Relaxed structures from a DFT study of interstitial H near the interface of pseudomorphic Si0.5Ge0.5 on Si(001)

They can include metastable forms and reference structures, such as a clean host or a free molecule. Learned potentials proposed many of the starting structures, and made any amorphous part.

A periodic cell (Ge60HSi180, net moment 1 μB), relaxed in r2SCAN:
241
Lattice="12.174 0 0 0 12.174 0 0 0 33.1968" pbc="T T T"
Ge 7.916 0.602 0.706
Si 11.596 1.825 0.691
Si 3.053 3.03 0.747
Si 6.681 4.272 0.687
Ge 10.352 5.478 0.683
Ge 1.845 6.684 0.739
Si 5.48 7.968 0.711
Ge 9.126 9.168 0.717
Ge 0.636 10.318 0.716
Si 4.277 11.579 0.743
Ge 0.029 0.027 2.124
Si 3.658 1.215 2.126
Ge 7.255 2.458 2.12
Ge 11 3.634 2.112
Si 2.42 4.824 2.126
Ge 6.083 6.112 2.071
Ge 9.79 7.322 2.143
Si 1.235 8.507 2.143
Si 4.899 9.768 2.111
Si 8.486 10.967 2.138
Si 1.867 0.62 3.524
Si 5.449 1.798 3.528
Ge 9.13 3.047 3.53
Si 0.63 4.264 3.53
Ge 4.234 5.482 3.512
Ge 7.906 6.734 3.539
Si 11.64 7.886 3.529
Ge 3.063 9.158 3.522
Si 6.688 10.368 3.521
Ge 10.322 11.562 3.517
Si 6.082 0.003 4.907
Ge 1.224 2.433 4.948
Si 0.025 6.07 4.895
Si 3.649 7.311 4.909
Si 7.288 8.567 4.904
Ge 10.994 9.706 4.913
Si 2.468 11.011 4.913
Ge 9.726 1.216 4.996
Ge 4.864 3.624 4.95
Ge 8.499 4.876 4.972
Si 7.851 0.621 6.331
Ge 1.845 6.665 6.315
Ge 5.475 7.908 6.294
Ge 9.123 9.095 6.326
Ge 0.645 10.422 6.336
Si 4.268 11.602 6.283
Si 11.576 1.819 6.376
Si 3.037 3.06 6.367
Si 6.687 4.224 6.357
Ge 10.395 5.481 6.351
Ge 3.656 1.22 7.745
Si 7.262 2.418 7.718
Si 10.989 3.629 7.726
Si 2.461 4.853 7.747
Ge 1.202 8.527 7.736
Ge 4.851 9.781 7.701
Ge 8.548 10.991 7.723
Si 0.006 0.042 7.782
Ge 6.081 6.056 7.752
Si 9.719 7.282 7.757
Si 5.482 1.867 9.143
Ge 9.127 3.019 9.076
Si 4.244 5.446 9.147
Si 7.919 6.696 9.119
Ge 6.698 10.371 9.146
Si 10.379 11.551 9.137
Si 1.818 0.622 9.156
Ge 0.626 4.241 9.153
Ge 11.525 7.906 9.176
Ge 3.033 9.154 9.174
Ge 9.733 1.184 10.544
Si 4.831 3.642 10.53
Ge 8.51 4.872 10.51
Si 10.912 9.755 10.546
Si 2.399 10.998 10.528
Ge 6.104 0.063 10.569
Si 1.261 2.418 10.565
Si 0.031 6.078 10.554
Ge 3.657 7.265 10.573
Ge 7.31 8.499 10.557
Si 3.048 3.048 11.949
Ge 6.664 4.222 11.945
Ge 10.366 5.493 11.934
Si 9.12 9.184 11.948
Ge 0.581 10.366 11.926
Ge 4.211 11.602 11.94
Si 7.931 0.62 11.998
Ge 11.598 1.807 11.959
Si 1.817 6.638 11.955
Si 5.487 7.884 11.957
Si 3.639 1.255 13.339
Si 2.428 4.848 13.35
Ge 1.211 8.484 13.325
Ge 4.88 9.726 13.327
Si 8.552 10.98 13.345
Si 7.326 2.422 13.364
Ge 10.949 3.655 13.393
Ge 6.053 6.077 13.397
Ge 9.686 7.341 13.351
Si 12.151 12.153 13.373
Ge 1.819 0.616 14.727
Si 0.626 4.275 14.741
Si 10.348 11.557 14.744
Ge 5.472 1.826 14.756
Si 9.093 3.062 14.763
Si 4.207 5.45 14.776
Si 7.901 6.664 14.774
Ge 11.535 7.947 14.787
Ge 3.054 9.076 14.775
Ge 6.725 10.378 14.754
Ge 9.714 1.217 16.144
Si 8.507 4.863 16.149
Si 6.072 0.002 16.177
Ge 1.202 2.467 16.168
Si 4.851 3.663 16.153
Ge 0.002 6.067 16.176
Si 3.644 7.248 16.178
Ge 7.306 8.492 16.174
Si 10.935 9.784 16.172
Ge 2.43 10.948 16.181
Si 7.878 0.599 17.547
Si 3.056 3.057 17.543
Si 6.678 4.258 17.509
Si 10.313 5.455 17.543
Si 5.444 7.888 17.545
Si 11.542 1.831 17.558
Si 1.836 6.695 17.567
Si 9.144 9.138 17.552
Si 0.572 10.352 17.555
Si 4.273 11.568 17.554
Si 12.155 0.006 18.912
Si 3.633 1.224 18.893
Si 7.283 2.439 18.891
Si 10.932 3.648 18.917
Si 2.432 4.864 18.92
Si 6.068 6.063 18.889
Si 9.736 7.297 18.898
Si 1.201 8.525 18.908
Si 4.853 9.727 18.9
Si 8.502 10.953 18.905
Si 5.447 1.841 20.244
Si 7.895 6.671 20.235
Si 1.812 0.613 20.266
Si 9.107 3.038 20.272
Si 0.595 4.258 20.269
Si 4.256 5.472 20.276
Si 11.557 7.903 20.271
Si 3.027 9.136 20.27
Si 6.678 10.334 20.259
Si 10.327 11.566 20.266
Si 6.041 0.006 21.587
Si 9.728 1.212 21.633
Si 1.207 2.435 21.633
Si 4.863 3.651 21.637
Si 8.511 4.868 21.629
Si 12.167 6.083 21.635
Si 3.638 7.303 21.627
Si 7.271 8.484 21.593
Si 10.943 9.741 21.623
Si 2.416 10.962 21.631
Si 7.849 0.643 22.931
Si 9.102 9.064 22.929
Si 11.553 1.832 22.997
Si 3.037 3.046 22.995
Si 6.692 4.26 22.997
Si 10.339 5.477 22.994
Si 1.817 6.694 22.994
Si 5.463 7.904 22.989
Si 0.592 10.343 22.995
Si 4.247 11.569 22.988
Si 8.182 10.843 24.101
Si 4.818 9.724 24.344
Si 0.078 0.031 24.351
Si 3.681 1.231 24.353
Si 7.314 2.438 24.362
Si 10.964 3.661 24.361
Si 2.435 4.873 24.358
Si 6.078 6.085 24.356
Si 9.725 7.299 24.362
Si 1.195 8.517 24.355
H 9.433 11.269 25.039
Si 1.874 0.632 25.728
Si 5.496 1.837 25.719
Si 9.145 3.048 25.718
Si 0.614 4.272 25.725
Si 4.259 5.478 25.722
Si 7.904 6.689 25.72
Si 11.555 7.914 25.718
Si 3.01 9.123 25.719
Si 6.611 10.319 25.726
Si 10.687 11.681 25.983
Si 6.096 0.009 27.077
Si 1.232 2.452 27.087
Si 4.88 3.657 27.085
Si 8.528 4.869 27.087
Si 0.004 6.096 27.089
Si 3.65 7.307 27.078
Si 7.31 8.518 27.08
Si 2.446 10.962 27.081
Si 9.768 1.285 27.155
Si 11.011 9.706 27.152
Si 7.917 0.607 28.449
Si 3.057 3.055 28.449
Si 6.704 4.26 28.449
Si 10.354 5.484 28.45
Si 5.48 7.911 28.438
Si 4.274 11.569 28.442
Si 11.603 1.866 28.487
Si 1.834 6.706 28.452
Si 9.127 9.141 28.452
Si 0.656 10.35 28.482
Si 0.026 0.013 29.82
Si 3.66 1.222 29.805
Si 7.308 2.433 29.814
Si 10.98 3.682 29.84
Si 2.45 4.883 29.812
Si 6.09 6.088 29.805
Si 9.74 7.31 29.808
Si 1.251 8.527 29.835
Si 4.881 9.738 29.796
Si 8.53 10.967 29.817
Si 1.85 0.613 31.188
Si 5.475 1.832 31.176
Si 9.141 3.044 31.17
Si 0.639 4.276 31.187
Si 4.272 5.487 31.182
Si 7.908 6.702 31.168
Si 11.573 7.926 31.16
Si 3.076 9.134 31.185
Si 6.694 10.353 31.164
Si 10.368 11.581 31.165
Si 9.774 1.228 32.532
Si 1.247 2.443 32.548
Si 4.856 3.652 32.548
Si 8.494 4.861 32.516
Si 0.02 6.107 32.511
Si 3.688 7.32 32.545
Si 7.289 8.527 32.526
Si 10.966 9.753 32.511
Si 2.485 10.963 32.545
Si 6.065 12.169 32.526

A periodic cell (Ge60HSi180, charge -1), relaxed in r2SCAN:
241
Lattice="12.174 0 0 0 12.174 0 0 0 33.1968" pbc="T T T"
Ge 7.908 0.598 0.698
Si 11.587 1.822 0.683
Si 3.038 3.026 0.743
Si 6.672 4.269 0.68
Ge 10.343 5.477 0.674
Ge 1.831 6.678 0.727
Si 5.462 7.965 0.698
Ge 9.116 9.165 0.709
Ge 0.626 10.314 0.708
Si 4.268 11.573 0.736
Ge 0.023 0.024 2.118
Si 3.651 1.21 2.12
Ge 7.248 2.454 2.114
Ge 10.994 3.633 2.105
Si 2.409 4.822 2.121
Ge 6.072 6.111 2.062
Ge 9.784 7.32 2.137
Si 1.226 8.502 2.134
Si 4.892 9.764 2.105
Si 8.479 10.964 2.132
Si 1.861 0.616 3.521
Si 5.443 1.794 3.523
Ge 9.125 3.044 3.525
Si 0.622 4.261 3.527
Ge 4.227 5.477 3.506
Ge 7.897 6.731 3.532
Si 11.633 7.882 3.525
Ge 3.056 9.152 3.517
Si 6.681 10.364 3.517
Ge 10.317 11.559 3.512
Si 6.079 0 4.905
Ge 1.221 2.43 4.947
Ge 4.86 3.621 4.947
Si 0.02 6.067 4.894
Si 3.645 7.307 4.906
Si 7.284 8.564 4.901
Ge 10.99 9.704 4.91
Si 2.464 11.006 4.911
Ge 9.722 1.214 4.993
Ge 8.494 4.874 4.967
Si 7.849 0.618 6.33
Ge 1.842 6.661 6.315
Ge 5.472 7.905 6.293
Ge 9.12 9.091 6.325
Ge 0.642 10.419 6.336
Si 4.265 11.598 6.282
Si 11.573 1.817 6.376
Si 3.035 3.056 6.367
Si 6.684 4.221 6.356
Ge 10.39 5.478 6.35
Ge 3.656 1.216 7.746
Si 7.262 2.415 7.718
Si 10.989 3.627 7.727
Si 2.462 4.851 7.749
Ge 1.202 8.524 7.738
Ge 4.851 9.778 7.702
Ge 8.548 10.989 7.724
Si 0.006 0.039 7.784
Ge 6.081 6.053 7.753
Si 9.719 7.28 7.758
Si 5.484 1.864 9.146
Ge 9.128 3.016 9.079
Si 7.921 6.693 9.123
Ge 6.699 10.368 9.149
Si 10.38 11.549 9.14
Si 1.819 0.62 9.16
Ge 0.628 4.238 9.157
Si 4.245 5.443 9.15
Ge 11.526 7.902 9.18
Ge 3.034 9.152 9.178
Ge 9.737 1.182 10.549
Si 4.835 3.64 10.535
Ge 8.515 4.87 10.516
Si 2.403 10.998 10.535
Ge 6.108 0.062 10.573
Si 1.265 2.416 10.57
Si 0.035 6.076 10.56
Ge 3.661 7.263 10.578
Ge 7.314 8.497 10.562
Si 10.916 9.753 10.551
Ge 10.372 5.489 11.942
Ge 0.587 10.364 11.934
Ge 4.216 11.602 11.948
Si 7.936 0.617 12.005
Ge 11.604 1.804 11.967
Si 3.053 3.046 11.956
Ge 6.668 4.219 11.952
Si 1.822 6.636 11.963
Si 5.492 7.883 11.964
Si 9.126 9.181 11.954
Ge 1.219 8.483 13.335
Ge 4.889 9.725 13.335
Si 3.648 1.255 13.35
Si 7.334 2.421 13.373
Ge 10.959 3.652 13.405
Si 2.435 4.846 13.359
Ge 6.06 6.076 13.405
Ge 9.695 7.339 13.359
Si 8.561 10.978 13.353
Si 12.159 12.151 13.384
Ge 1.828 0.614 14.74
Ge 5.482 1.826 14.77
Si 9.102 3.059 14.775
Si 0.637 4.271 14.755
Si 4.216 5.448 14.787
Si 7.911 6.66 14.782
Ge 11.544 7.944 14.798
Ge 3.065 9.076 14.785
Ge 6.736 10.375 14.764
Si 10.357 11.555 14.754
Si 6.086 0 16.189
Ge 9.726 1.215 16.158
Ge 1.218 2.464 16.186
Si 4.865 3.665 16.169
Si 8.517 4.861 16.161
Ge 0.012 6.066 16.188
Si 3.658 7.248 16.187
Ge 7.32 8.489 16.184
Si 10.945 9.782 16.185
Ge 2.444 10.947 16.195
Si 6.692 4.26 17.53
Si 7.89 0.596 17.563
Si 11.555 1.828 17.574
Si 3.076 3.053 17.563
Si 10.324 5.453 17.556
Si 1.85 6.695 17.575
Si 5.461 7.885 17.558
Si 9.155 9.136 17.567
Si 0.584 10.351 17.567
Si 4.29 11.565 17.569
Si 12.17 0.003 18.928
Si 3.66 1.218 18.918
Si 7.298 2.437 18.91
Si 10.945 3.647 18.932
Si 2.448 4.868 18.929
Si 6.09 6.07 18.916
Si 9.749 7.295 18.915
Si 1.213 8.522 18.92
Si 4.876 9.722 18.913
Si 8.517 10.95 18.925
Si 1.83 0.613 20.278
Si 5.477 1.827 20.28
Si 9.123 3.028 20.288
Si 0.614 4.258 20.274
Si 4.27 5.472 20.292
Si 7.916 6.683 20.271
Si 11.568 7.902 20.287
Si 3.046 9.131 20.273
Si 6.692 10.337 20.283
Si 10.342 11.566 20.285
Si 6.092 0.003 21.636
Si 1.211 2.437 21.639
Si 8.526 4.863 21.646
Si 0.003 6.077 21.647
Si 3.651 7.304 21.641
Si 7.302 8.504 21.633
Si 10.952 9.734 21.644
Si 2.441 10.953 21.632
Si 9.737 1.206 21.656
Si 4.877 3.648 21.653
Si 7.917 0.593 23.014
Si 11.568 1.811 23.011
Si 3.043 3.038 22.998
Si 6.702 4.254 23.014
Si 10.355 5.464 23.013
Si 1.828 6.687 23.007
Si 5.477 7.91 23.003
Si 9.123 9.098 22.997
Si 0.626 10.328 22.992
Si 4.263 11.566 22.994
Si 8.47 10.906 24.337
Si 0.065 12.164 24.335
Si 3.665 1.219 24.361
Si 7.321 2.426 24.37
Si 10.962 3.636 24.371
Si 2.438 4.861 24.365
Si 6.09 6.086 24.367
Si 9.747 7.292 24.37
Si 1.203 8.508 24.367
Si 4.855 9.737 24.36
H 9.822 0.954 24.553
Si 10.261 11.817 25.534
Si 1.851 0.604 25.723
Si 5.487 1.832 25.718
Si 9.14 3.034 25.735
Si 0.606 4.271 25.726
Si 4.262 5.476 25.724
Si 7.912 6.703 25.729
Si 11.546 7.953 25.744
Si 3.029 9.13 25.717
Si 6.675 10.329 25.726
Si 10.913 9.861 26.996
Si 6.09 0 27.079
Si 9.729 1.252 27.149
Si 1.214 2.436 27.079
Si 4.873 3.65 27.086
Si 8.521 4.873 27.079
Si 12.166 6.107 27.077
Si 3.647 7.306 27.078
Si 7.306 8.524 27.093
Si 2.431 10.954 27.087
Si 3.041 3.047 28.44
Si 6.698 4.261 28.447
Si 10.344 5.489 28.443
Si 1.819 6.708 28.442
Si 5.475 7.905 28.439
Si 9.157 9.153 28.416
Si 0.574 10.351 28.408
Si 4.261 11.564 28.438
Si 7.901 0.608 28.468
Si 11.575 1.835 28.469
Si 3.649 1.218 29.8
Si 7.289 2.434 29.818
Si 10.964 3.667 29.811
Si 2.436 4.88 29.8
Si 6.077 6.081 29.805
Si 9.728 7.322 29.79
Si 1.21 8.55 29.788
Si 4.869 9.734 29.793
Si 8.519 10.95 29.806
Si 0.017 12.17 29.802
Si 11.56 7.926 31.143
Si 10.355 11.575 31.15
Si 1.836 0.604 31.175
Si 5.458 1.833 31.177
Si 9.131 3.042 31.16
Si 0.62 4.266 31.167
Si 4.256 5.482 31.177
Si 7.903 6.7 31.157
Si 3.043 9.136 31.156
Si 6.686 10.345 31.158
Si 9.766 1.223 32.521
Si 1.235 2.437 32.535
Si 4.839 3.651 32.548
Si 8.484 4.859 32.508
Si 0.006 6.103 32.493
Si 3.665 7.323 32.526
Si 7.277 8.521 32.52
Si 10.955 9.75 32.501
Si 2.474 10.959 32.535
Si 6.055 12.165 32.518

A periodic cell (Ge60HSi180, charge -1), relaxed in r2SCAN:
241
Lattice="12.174 0 0 0 12.174 0 0 0 33.1968" pbc="T T T"
Ge 7.903 0.608 0.706
Si 11.579 1.834 0.697
Si 3.037 3.036 0.749
Si 6.667 4.279 0.689
Ge 10.339 5.486 0.686
Ge 1.83 6.687 0.739
Si 5.46 7.977 0.705
Ge 9.111 9.175 0.716
Ge 0.621 10.323 0.718
Si 4.262 11.584 0.743
Ge 0.019 0.034 2.125
Si 3.647 1.219 2.125
Ge 7.244 2.464 2.122
Ge 10.987 3.643 2.118
Si 2.408 4.829 2.127
Ge 6.069 6.121 2.068
Ge 9.78 7.331 2.144
Si 1.224 8.512 2.142
Si 4.888 9.774 2.11
Si 8.475 10.973 2.139
Si 1.859 0.623 3.524
Si 5.44 1.801 3.527
Ge 9.119 3.053 3.534
Si 0.621 4.268 3.532
Ge 4.225 5.485 3.511
Ge 7.895 6.739 3.538
Si 11.631 7.89 3.53
Ge 3.054 9.16 3.522
Si 6.679 10.372 3.521
Ge 10.314 11.566 3.518
Si 6.077 0.007 4.907
Ge 1.22 2.436 4.95
Si 0.019 6.074 4.897
Si 3.644 7.314 4.911
Si 7.283 8.572 4.905
Ge 10.989 9.71 4.914
Si 2.463 11.014 4.915
Ge 9.721 1.22 4.997
Ge 4.859 3.627 4.951
Ge 8.491 4.882 4.973
Si 7.848 0.622 6.332
Ge 1.841 6.665 6.317
Ge 5.472 7.909 6.296
Ge 9.12 9.095 6.327
Ge 0.643 10.424 6.339
Si 4.265 11.604 6.284
Si 11.574 1.821 6.378
Si 3.034 3.061 6.369
Si 6.683 4.226 6.359
Ge 10.391 5.483 6.353
Ge 3.657 1.22 7.745
Si 7.263 2.418 7.719
Si 10.991 3.63 7.726
Si 2.462 4.854 7.748
Ge 1.203 8.527 7.737
Ge 4.852 9.782 7.702
Ge 8.549 10.992 7.724
Si 0.007 0.043 7.784
Ge 6.082 6.057 7.755
Si 9.719 7.284 7.76
Si 5.486 1.866 9.144
Ge 9.131 3.016 9.076
Si 4.247 5.445 9.149
Si 7.923 6.695 9.123
Ge 6.701 10.369 9.148
Si 10.382 11.549 9.138
Si 1.821 0.621 9.158
Ge 0.63 4.24 9.155
Ge 11.528 7.904 9.179
Ge 3.036 9.152 9.175
Ge 9.74 1.182 10.546
Si 4.838 3.641 10.532
Ge 8.521 4.869 10.511
Si 10.918 9.753 10.549
Si 2.405 10.997 10.53
Ge 6.11 0.061 10.571
Si 1.268 2.416 10.567
Si 0.038 6.077 10.558
Ge 3.664 7.264 10.576
Ge 7.316 8.497 10.561
Ge 6.676 4.215 11.944
Ge 10.377 5.488 11.938
Ge 0.59 10.362 11.929
Ge 4.218 11.597 11.942
Si 7.939 0.614 12
Ge 11.608 1.802 11.962
Si 3.057 3.045 11.95
Si 1.827 6.635 11.96
Si 5.495 7.88 11.96
Si 9.13 9.18 11.951
Si 3.651 1.25 13.338
Ge 1.224 8.481 13.328
Ge 4.892 9.722 13.328
Si 8.565 10.976 13.348
Si 7.338 2.416 13.366
Ge 10.965 3.648 13.399
Si 2.442 4.843 13.351
Ge 6.07 6.07 13.395
Ge 9.699 7.337 13.355
Si 12.164 12.149 13.377
Ge 1.835 0.609 14.732
Si 0.646 4.264 14.748
Si 10.364 11.551 14.748
Ge 5.486 1.817 14.757
Si 9.107 3.053 14.765
Si 4.229 5.439 14.773
Si 7.916 6.656 14.777
Ge 11.551 7.94 14.792
Ge 3.071 9.07 14.778
Ge 6.739 10.371 14.757
Ge 9.731 1.21 16.149
Si 8.522 4.852 16.149
Ge 1.226 2.457 16.182
Si 4.869 3.651 16.155
Ge 0.021 6.058 16.177
Si 3.674 7.237 16.17
Ge 7.324 8.485 16.176
Si 10.953 9.777 16.176
Ge 2.452 10.943 16.189
Si 6.091 12.168 16.182
Si 6.694 4.242 17.507
Si 10.33 5.445 17.54
Si 7.896 0.59 17.552
Si 11.561 1.823 17.564
Si 3.086 3.044 17.56
Si 1.873 6.677 17.551
Si 5.465 7.882 17.55
Si 9.164 9.129 17.553
Si 0.592 10.345 17.557
Si 4.297 11.56 17.565
Si 3.669 1.21 18.917
Si 7.301 2.427 18.899
Si 10.947 3.641 18.924
Si 2.454 4.857 18.921
Si 6.085 6.049 18.884
Si 9.756 7.286 18.896
Si 1.247 8.504 18.882
Si 4.879 9.721 18.911
Si 8.525 10.945 18.912
Si 0.001 12.172 18.917
Si 7.914 6.655 20.232
Si 11.606 7.872 20.234
Si 1.833 0.604 20.273
Si 5.489 1.826 20.282
Si 9.121 3.026 20.279
Si 0.617 4.248 20.27
Si 4.274 5.471 20.281
Si 3.051 9.129 20.271
Si 6.705 10.339 20.276
Si 10.345 11.561 20.274
Si 9.741 1.205 21.644
Si 1.222 2.425 21.636
Si 4.873 3.651 21.648
Si 8.523 4.858 21.631
Si 0.013 6.071 21.635
Si 3.663 7.303 21.634
Si 7.275 8.46 21.573
Si 11.026 9.709 21.561
Si 2.437 10.953 21.637
Si 6.088 12.164 21.638
Si 9.255 8.792 22.736
Si 7.883 0.687 22.996
Si 11.573 1.81 22.997
Si 3.041 3.047 23.002
Si 6.689 4.293 23.002
Si 10.364 5.432 22.99
Si 1.837 6.691 22.995
Si 5.479 7.926 23.005
Si 0.612 10.338 23
Si 4.256 11.578 23
H 8.829 10.046 23.68
Si 3.644 1.228 24.367
Si 7.291 2.483 24.374
Si 10.966 3.627 24.367
Si 2.436 4.871 24.361
Si 6.077 6.11 24.368
Si 9.768 7.224 24.373
Si 1.221 8.517 24.358
Si 4.864 9.755 24.355
Si 12.17 12.165 24.356
Si 8.399 11.292 24.631
Si 1.815 0.62 25.724
Si 5.469 1.842 25.729
Si 9.13 3.059 25.732
Si 0.608 4.27 25.725
Si 4.255 5.49 25.726
Si 7.907 6.711 25.726
Si 11.566 7.928 25.723
Si 3.04 9.143 25.72
Si 6.623 10.375 25.796
Si 10.379 11.627 25.794
Si 6.049 0.035 27.125
Si 9.744 1.264 27.128
Si 1.214 2.449 27.09
Si 4.862 3.665 27.091
Si 8.52 4.884 27.088
Si 12.169 6.1 27.087
Si 3.645 7.317 27.081
Si 7.301 8.531 27.092
Si 10.945 9.744 27.09
Si 2.424 10.97 27.084
Si 6.692 4.269 28.45
Si 1.821 6.716 28.449
Si 5.468 7.921 28.445
Si 0.602 10.367 28.445
Si 7.901 0.627 28.456
Si 11.574 1.863 28.478
Si 3.037 3.061 28.453
Si 10.344 5.496 28.451
Si 9.119 9.149 28.456
Si 4.225 11.592 28.474
Si 0.004 0.02 29.815
Si 3.626 1.241 29.828
Si 7.293 2.445 29.824
Si 10.958 3.684 29.832
Si 2.432 4.891 29.81
Si 6.074 6.095 29.809
Si 9.726 7.318 29.811
Si 1.211 8.546 29.808
Si 4.858 9.749 29.8
Si 8.51 10.978 29.819
Si 1.819 0.624 31.196
Si 5.457 1.843 31.182
Si 9.125 3.055 31.175
Si 0.617 4.28 31.18
Si 4.255 5.493 31.181
Si 7.894 6.709 31.17
Si 11.556 7.935 31.16
Si 3.042 9.146 31.17
Si 6.676 10.362 31.164
Si 10.348 11.588 31.164
Si 6.049 0.003 32.527
Si 9.76 1.236 32.532
Si 8.48 4.87 32.52
Si 0.003 6.112 32.508
Si 3.662 7.331 32.536
Si 7.272 8.536 32.523
Si 10.95 9.761 32.511
Si 2.466 10.971 32.544
Si 1.223 2.453 32.553
Si 4.839 3.662 32.552
